Relaxed structures from a DFT study of the reaction In(CH3)3(g) + H* → In(CH3)2* + CH4(g) (exchange with a surface group; the molecule's C atom bonds to the surface group's H atom, and the rest of the molecule stays on the surface) at a surface N adatom on H-covered GaN(0001)-2×2 with N adatoms

They can include metastable forms and reference structures, such as a clean host or a free molecule. Learned potentials proposed many of the starting structures, and made any amorphous part.

A slab (B3C3F9Ga48H24InN51), relaxed in r2SCAN+rVV10 with the first 45 atoms held:
139
Lattice="11.0051 0 0 -5.5026 9.5307 0 0 0 30" pbc="T T F"
F 3.091 1.156 6
F 8.459 2.099 6
F -0.544 3.099 6
F -2.412 4.332 6
F 2.956 5.276 6
F 4.958 6.276 6
F 3.091 7.509 6
F -2.546 8.453 6
F -0.544 9.453 6
B 3.668 0 6.457
B -1.834 3.177 6.457
B 3.668 6.354 6.457
H 9.171 0 6.987
H 0.917 1.588 6.987
H 6.42 1.588 6.987
H 3.668 3.177 6.987
H 0.917 4.765 6.987
H 6.42 4.765 6.987
H -1.834 6.354 6.987
H -4.585 7.942 6.987
H 0.917 7.942 6.987
N 3.668 0 7.997
N 9.171 0 7.997
N 0.917 1.588 7.997
N 6.42 1.588 7.997
N -1.834 3.177 7.997
N 3.668 3.177 7.997
N 0.917 4.765 7.997
N 6.42 4.765 7.997
N -1.834 6.354 7.997
N 3.668 6.354 7.997
N -4.585 7.942 7.997
N 0.917 7.942 7.997
Ga 1.834 0 8.635
Ga 7.337 0 8.635
Ga -0.917 1.588 8.635
Ga 4.586 1.588 8.635
Ga 1.834 3.177 8.635
Ga 7.337 3.177 8.635
Ga -0.917 4.765 8.635
Ga 4.585 4.765 8.635
Ga -3.668 6.354 8.635
Ga 1.834 6.354 8.635
Ga -0.917 7.942 8.635
Ga 4.585 7.942 8.635
N 7.34 0.008 10.572
N 4.589 1.594 10.572
N 10.081 1.582 10.581
N 1.839 3.185 10.573
N 7.334 3.168 10.58
N -0.915 4.772 10.572
N 4.58 4.76 10.58
N 1.833 6.346 10.58
N -3.664 6.361 10.572
N -0.923 7.936 10.58
N 4.588 7.947 10.572
N -3.67 9.521 10.581
Ga 3.677 0.01 11.223
Ga 0.916 1.587 11.197
Ga 6.406 1.589 11.243
Ga -1.83 3.19 11.223
Ga 3.678 3.166 11.239
Ga 0.902 4.768 11.239
Ga 6.419 4.764 11.199
Ga -1.827 6.343 11.243
Ga 3.674 6.364 11.226
Ga 0.916 7.941 11.199
Ga 6.405 7.941 11.239
Ga 3.674 9.518 11.239
N 0.918 1.59 13.113
N 6.421 4.767 13.11
N 0.918 7.944 13.11
N 3.685 0.022 13.181
N 6.395 1.588 13.194
N -1.824 3.203 13.181
N 3.684 3.156 13.19
N 0.891 4.768 13.19
N -1.823 6.332 13.194
N 3.681 6.377 13.185
N 6.393 7.938 13.19
N 3.678 9.506 13.19
Ga 1.832 0.008 13.762
Ga -0.909 1.591 13.762
Ga 1.83 3.17 13.767
Ga 7.328 3.195 13.78
Ga 4.606 4.768 13.78
Ga 7.327 6.336 13.786
Ga 1.827 6.373 13.78
Ga -0.897 7.944 13.78
Ga 1.823 9.514 13.786
Ga 4.585 1.588 13.937
Ga -0.918 4.765 13.937
Ga 4.585 7.941 13.937
N 1.821 0.026 15.667
N -0.888 1.59 15.667
N 1.819 3.152 15.671
N 7.316 3.216 15.682
N 4.63 4.767 15.681
N 7.315 6.316 15.686
N 1.814 6.392 15.681
N -0.873 7.944 15.681
N 1.812 9.493 15.686
N 4.584 1.589 16.116
N -0.916 4.766 16.115
N 4.587 7.944 16.116
Ga 0.916 1.588 16.296
Ga 6.419 4.765 16.425
Ga 0.917 7.941 16.425
Ga 9.086 0.141 16.46
Ga 6.587 1.59 16.456
Ga 9.086 3.039 16.459
Ga 3.592 3.323 16.46
Ga 1.081 4.771 16.459
Ga 3.585 6.21 16.455
Ga -1.917 6.501 16.456
Ga -4.421 7.939 16.46
Ga -1.912 9.387 16.461
N 8.261 1.591 17.665
N 2.749 4.76 17.664
N -2.752 7.951 17.664
H 0.915 1.583 17.889
H 6.416 4.761 17.998
H 0.916 7.938 17.998
H 8.264 1.592 18.681
H 2.748 4.756 18.68
H -2.752 7.957 18.68
H 3.577 0.812 19.373
H -1.115 3.386 19.606
H 0.415 4.284 19.57
H 5.917 8.414 19.593
H 4.39 9.318 19.596
H 3.576 2.546 19.753
In 0.969 1.586 19.888
C 3.153 1.578 20.031
C -0.126 3.473 20.064
C 5.372 9.233 20.069
H 3.48 1.348 21.047
H -0.269 3.757 21.108
H 5.213 8.961 21.114

A slab (B3C3F9Ga48H24InN51), relaxed in r2SCAN+rVV10 with the first 45 atoms held:
139
Lattice="11.0051 0 0 -5.5026 9.5307 0 0 0 30" pbc="T T F"
F 3.091 1.156 6
F 8.459 2.099 6
F -0.544 3.099 6
F -2.412 4.332 6
F 2.956 5.276 6
F 4.958 6.276 6
F 3.091 7.509 6
F -2.546 8.453 6
F -0.544 9.453 6
B 3.668 0 6.457
B -1.834 3.177 6.457
B 3.668 6.354 6.457
H 9.171 0 6.987
H 0.917 1.588 6.987
H 6.42 1.588 6.987
H 3.668 3.177 6.987
H 0.917 4.765 6.987
H 6.42 4.765 6.987
H -1.834 6.354 6.987
H -4.585 7.942 6.987
H 0.917 7.942 6.987
N 3.668 0 7.997
N 9.171 0 7.997
N 0.917 1.588 7.997
N 6.42 1.588 7.997
N -1.834 3.177 7.997
N 3.668 3.177 7.997
N 0.917 4.765 7.997
N 6.42 4.765 7.997
N -1.834 6.354 7.997
N 3.668 6.354 7.997
N -4.585 7.942 7.997
N 0.917 7.942 7.997
Ga 1.834 0 8.635
Ga 7.337 0 8.635
Ga -0.917 1.588 8.635
Ga 4.586 1.588 8.635
Ga 1.834 3.177 8.635
Ga 7.337 3.177 8.635
Ga -0.917 4.765 8.635
Ga 4.585 4.765 8.635
Ga -3.668 6.354 8.635
Ga 1.834 6.354 8.635
Ga -0.917 7.942 8.635
Ga 4.585 7.942 8.635
N 7.347 0.008 10.565
N 4.587 1.597 10.577
N 10.085 1.585 10.581
N 1.842 3.185 10.577
N 7.337 3.176 10.579
N -0.912 4.769 10.57
N 4.576 4.757 10.586
N 1.833 6.343 10.581
N -3.668 6.36 10.573
N -0.926 7.931 10.573
N 4.589 7.945 10.57
N -3.678 9.524 10.579
Ga 3.668 0.003 11.207
Ga 0.917 1.592 11.206
Ga 6.416 1.591 11.224
Ga -1.826 3.189 11.23
Ga 0.902 4.765 11.245
Ga 6.414 4.766 11.206
Ga -1.83 6.336 11.239
Ga 3.676 6.365 11.228
Ga 0.915 7.943 11.185
Ga 6.404 7.942 11.247
Ga 3.683 9.519 11.239
Ga 3.674 3.169 11.256
N 0.921 1.603 13.123
N 6.408 4.771 13.123
N 0.913 7.953 13.088
N 3.67 0.005 13.157
N 6.416 1.588 13.167
N -1.822 3.202 13.187
N 3.681 3.154 13.237
N 0.888 4.765 13.196
N -1.829 6.32 13.184
N 3.683 6.38 13.188
N 6.393 7.943 13.196
N 3.694 9.508 13.184
Ga 1.822 0.019 13.78
Ga -0.902 1.592 13.786
Ga 1.803 3.175 13.809
Ga 7.33 3.2 13.78
Ga 4.602 4.794 13.803
Ga 7.328 6.341 13.791
Ga 1.82 6.383 13.764
Ga -0.904 7.929 13.757
Ga 1.84 9.511 13.763
Ga 4.615 1.535 13.859
Ga -0.921 4.766 13.957
Ga 4.585 7.945 13.957
N 1.79 6.434 15.637
N -0.895 7.926 15.647
N 1.807 0.053 15.679
N -0.863 1.602 15.684
N 7.307 3.229 15.679
N 7.3 6.314 15.689
N 1.838 9.503 15.652
N 1.828 3.177 15.76
N 4.589 4.772 15.756
N 4.634 1.506 16.027
Ga 3.681 3.158 16.118
N -0.912 4.769 16.104
N 4.582 7.941 16.104
Ga 6.627 1.58 16.433
Ga 0.898 7.975 16.386
Ga -1.927 9.348 16.433
Ga 9.098 0.146 16.466
Ga 0.91 1.589 16.454
Ga 9.092 3.045 16.462
Ga 1.086 4.849 16.517
Ga 6.422 4.771 16.454
Ga 3.514 6.25 16.516
Ga -1.921 6.492 16.466
Ga -4.429 7.946 16.462
N 8.262 1.6 17.651
N -2.76 7.943 17.652
N 2.459 5.275 17.889
H 0.841 8.065 17.937
H 0.907 1.575 18.021
H 6.429 4.763 18.021
H 2.909 4.495 18.373
H 8.267 1.567 18.667
H -2.732 7.923 18.667
H -0.585 5.678 18.903
H 3.661 8.099 18.897
H -0.704 7.239 19.737
H 2.359 8.998 19.7
C -0.296 6.229 19.809
C 3.027 8.14 19.794
In 1.902 6.254 19.936
H 3.687 8.296 20.65
H -0.754 5.721 20.658
H 2.356 3.693 20.903
H 3.894 4.577 20.893
C 2.827 4.656 21.117
H 2.73 4.837 22.188

A slab (B3C3F9Ga48H24InN51), relaxed in r2SCAN+rVV10 with the first 45 atoms held:
139
Lattice="11.0051 0 0 -5.5026 9.5307 0 0 0 30" pbc="T T F"
F 3.091 1.156 6
F 8.459 2.099 6
F -0.544 3.099 6
F -2.412 4.332 6
F 2.956 5.276 6
F 4.958 6.276 6
F 3.091 7.509 6
F -2.546 8.453 6
F -0.544 9.453 6
B 3.668 0 6.457
B -1.834 3.177 6.457
B 3.668 6.354 6.457
H 9.171 0 6.987
H 0.917 1.588 6.987
H 6.42 1.588 6.987
H 3.668 3.177 6.987
H 0.917 4.765 6.987
H 6.42 4.765 6.987
H -1.834 6.354 6.987
H -4.585 7.942 6.987
H 0.917 7.942 6.987
N 3.668 0 7.997
N 9.171 0 7.997
N 0.917 1.588 7.997
N 6.42 1.588 7.997
N -1.834 3.177 7.997
N 3.668 3.177 7.997
N 0.917 4.765 7.997
N 6.42 4.765 7.997
N -1.834 6.354 7.997
N 3.668 6.354 7.997
N -4.585 7.942 7.997
N 0.917 7.942 7.997
Ga 1.834 0 8.635
Ga 7.337 0 8.635
Ga -0.917 1.588 8.635
Ga 4.586 1.588 8.635
Ga 1.834 3.177 8.635
Ga 7.337 3.177 8.635
Ga -0.917 4.765 8.635
Ga 4.585 4.765 8.635
Ga -3.668 6.354 8.635
Ga 1.834 6.354 8.635
Ga -0.917 7.942 8.635
Ga 4.585 7.942 8.635
N 7.341 0.006 10.573
N 4.588 1.595 10.572
N 10.081 1.583 10.579
N 1.838 3.186 10.573
N 7.335 3.168 10.579
N -0.913 4.771 10.573
N 4.579 4.761 10.582
N 1.832 6.345 10.58
N -3.664 6.362 10.571
N -0.922 7.936 10.581
N 4.588 7.947 10.572
N -3.671 9.522 10.58
Ga 3.674 0.01 11.222
Ga 0.916 1.587 11.195
Ga 6.406 1.59 11.238
Ga -1.827 3.188 11.225
Ga 3.676 3.166 11.24
Ga 0.903 4.768 11.243
Ga 6.42 4.765 11.195
Ga -1.827 6.342 11.24
Ga 3.673 6.366 11.226
Ga 0.917 7.939 11.201
Ga 6.406 7.943 11.241
Ga 3.677 9.52 11.239
N 0.917 1.59 13.107
N 6.423 4.768 13.106
N 0.92 7.94 13.115
N 3.681 0.022 13.179
N 6.396 1.589 13.188
N -1.821 3.199 13.182
N 3.679 3.156 13.194
N 0.891 4.768 13.197
N -1.824 6.33 13.19
N 3.679 6.38 13.187
N 6.396 7.941 13.192
N 3.683 9.509 13.19
Ga 1.826 0.018 13.773
Ga -0.899 1.59 13.777
Ga 1.82 3.161 13.775
Ga 7.329 3.195 13.774
Ga 4.608 4.772 13.767
Ga 7.329 6.338 13.783
Ga 1.828 6.369 13.792
Ga -0.901 7.942 13.772
Ga 1.828 9.516 13.776
Ga 4.587 1.584 13.925
Ga -0.921 4.764 13.937
Ga 4.587 7.944 13.936
N 1.813 0.042 15.673
N -0.874 1.589 15.679
N 1.804 3.141 15.679
N 7.315 3.217 15.675
N 4.635 4.774 15.67
N 7.316 6.317 15.684
N 1.818 6.385 15.706
N -0.88 7.942 15.672
N 1.817 9.498 15.673
N 4.586 1.59 16.104
N -0.92 4.765 16.109
N 4.589 7.946 16.113
Ga 0.914 1.585 16.419
Ga 6.588 1.591 16.446
Ga 3.588 3.321 16.395
Ga 6.423 4.765 16.418
Ga -4.416 7.947 16.45
Ga 0.91 7.956 16.405
Ga -1.919 9.388 16.445
Ga 9.087 0.148 16.458
Ga 9.086 3.034 16.451
Ga 1.071 4.759 16.455
Ga 3.601 6.216 16.453
Ga -1.917 6.5 16.459
N 8.253 1.595 17.661
N 2.763 4.77 17.681
N -2.755 7.952 17.66
H 0.921 1.596 17.993
H 6.403 4.76 17.993
H 0.879 8.012 17.967
H 2.953 4.49 18.644
H 8.263 1.587 18.677
H -2.76 7.944 18.676
H 3.681 7.812 18.994
H -0.47 4.918 19.09
H -0.731 6.677 19.197
C -0.293 5.813 19.695
H 2.394 8.772 19.737
C 3.023 7.892 19.866
In 1.844 6.069 20.026
H -0.801 5.659 20.651
H 3.659 8.018 20.745
H 2.379 3.439 20.767
H 3.896 4.364 20.838
C 2.824 4.396 21.045
H 2.703 4.516 22.124

A slab (B3C2F9Ga48H20InN51), relaxed in r2SCAN+rVV10 with the first 45 atoms held:
134
Lattice="11.0051 0 0 -5.5026 9.5307 0 0 0 30" pbc="T T F"
F 3.091 1.156 6
F 8.459 2.099 6
F -0.544 3.099 6
F -2.412 4.332 6
F 2.956 5.276 6
F 4.958 6.276 6
F 3.091 7.509 6
F -2.546 8.453 6
F -0.544 9.453 6
B 3.668 0 6.457
B -1.834 3.177 6.457
B 3.668 6.354 6.457
H 9.171 0 6.987
H 0.917 1.588 6.987
H 6.42 1.588 6.987
H 3.668 3.177 6.987
H 0.917 4.765 6.987
H 6.42 4.765 6.987
H -1.834 6.354 6.987
H -4.585 7.942 6.987
H 0.917 7.942 6.987
N 3.668 0 7.997
N 9.171 0 7.997
N 0.917 1.588 7.997
N 6.42 1.588 7.997
N -1.834 3.177 7.997
N 3.668 3.177 7.997
N 0.917 4.765 7.997
N 6.42 4.765 7.997
N -1.834 6.354 7.997
N 3.668 6.354 7.997
N -4.585 7.942 7.997
N 0.917 7.942 7.997
Ga 1.834 0 8.635
Ga 7.337 0 8.635
Ga -0.917 1.588 8.635
Ga 4.586 1.588 8.635
Ga 1.834 3.177 8.635
Ga 7.337 3.177 8.635
Ga -0.917 4.765 8.635
Ga 4.585 4.765 8.635
Ga -3.668 6.354 8.635
Ga 1.834 6.354 8.635
Ga -0.917 7.942 8.635
Ga 4.585 7.942 8.635
N 7.341 0.009 10.571
N 4.589 1.594 10.573
N 10.082 1.582 10.58
N 1.839 3.184 10.571
N 7.335 3.167 10.58
N -0.915 4.771 10.572
N 4.58 4.759 10.58
N 1.832 6.345 10.58
N -3.663 6.362 10.572
N -0.924 7.937 10.58
N 4.589 7.949 10.572
N -3.67 9.521 10.58
Ga 3.674 0.011 11.226
Ga 0.916 1.586 11.198
Ga 6.406 1.589 11.243
Ga -1.828 3.188 11.225
Ga 3.676 3.165 11.24
Ga 0.903 4.765 11.239
Ga 6.42 4.764 11.197
Ga -1.826 6.343 11.243
Ga 3.676 6.364 11.222
Ga 0.915 7.943 11.195
Ga 6.406 7.943 11.242
Ga 3.676 9.52 11.242
N 0.918 1.589 13.109
N 6.424 4.767 13.108
N 0.916 7.948 13.106
N 3.682 0.024 13.186
N 6.394 1.588 13.195
N -1.82 3.2 13.184
N 3.68 3.155 13.191
N 0.892 4.762 13.189
N -1.821 6.333 13.195
N 3.684 6.376 13.18
N 6.395 7.941 13.193
N 3.679 9.509 13.194
Ga 1.826 0.017 13.778
Ga -0.898 1.59 13.777
Ga 1.825 3.159 13.782
Ga 7.331 3.194 13.778
Ga 4.606 4.766 13.771
Ga 7.328 6.337 13.783
Ga 1.825 6.371 13.762
Ga -0.898 7.946 13.78
Ga 1.824 9.514 13.784
Ga 4.584 1.59 13.937
Ga -0.916 4.764 13.935
Ga 4.585 7.941 13.934
N 1.812 0.036 15.68
N -0.873 1.588 15.679
N 1.81 3.132 15.684
N 7.32 3.214 15.68
N 4.64 4.764 15.672
N 7.317 6.316 15.684
N 1.807 6.4 15.656
N -0.874 7.948 15.684
N 1.81 9.495 15.688
N 4.583 1.596 16.126
N -0.913 4.767 16.118
N 4.584 7.942 16.109
Ga 9.09 0.143 16.448
Ga 0.916 1.585 16.419
Ga 9.093 3.035 16.449
Ga 1.098 4.771 16.445
Ga 6.423 4.763 16.415
Ga 3.58 6.204 16.431
Ga -4.422 7.942 16.449
Ga 0.92 7.937 16.409
Ga 6.585 1.593 16.452
Ga 3.577 3.342 16.455
Ga -1.915 6.499 16.45
Ga -1.919 9.392 16.453
N 8.257 1.59 17.667
N 2.747 4.805 17.669
N -2.752 7.944 17.667
H 0.914 1.579 17.997
H 6.413 4.754 17.994
H 0.944 7.887 17.995
H 8.263 1.592 18.683
H -2.759 7.946 18.684
In 2.709 5.25 19.707
H 5.1 6.53 19.652
H 3.792 7.727 19.653
C 4.152 6.807 20.12
H 1.128 3.166 20.426
H 0.273 4.683 20.738
C 1.23 4.168 20.843
H 4.312 6.991 21.181
H 1.476 4.105 21.901
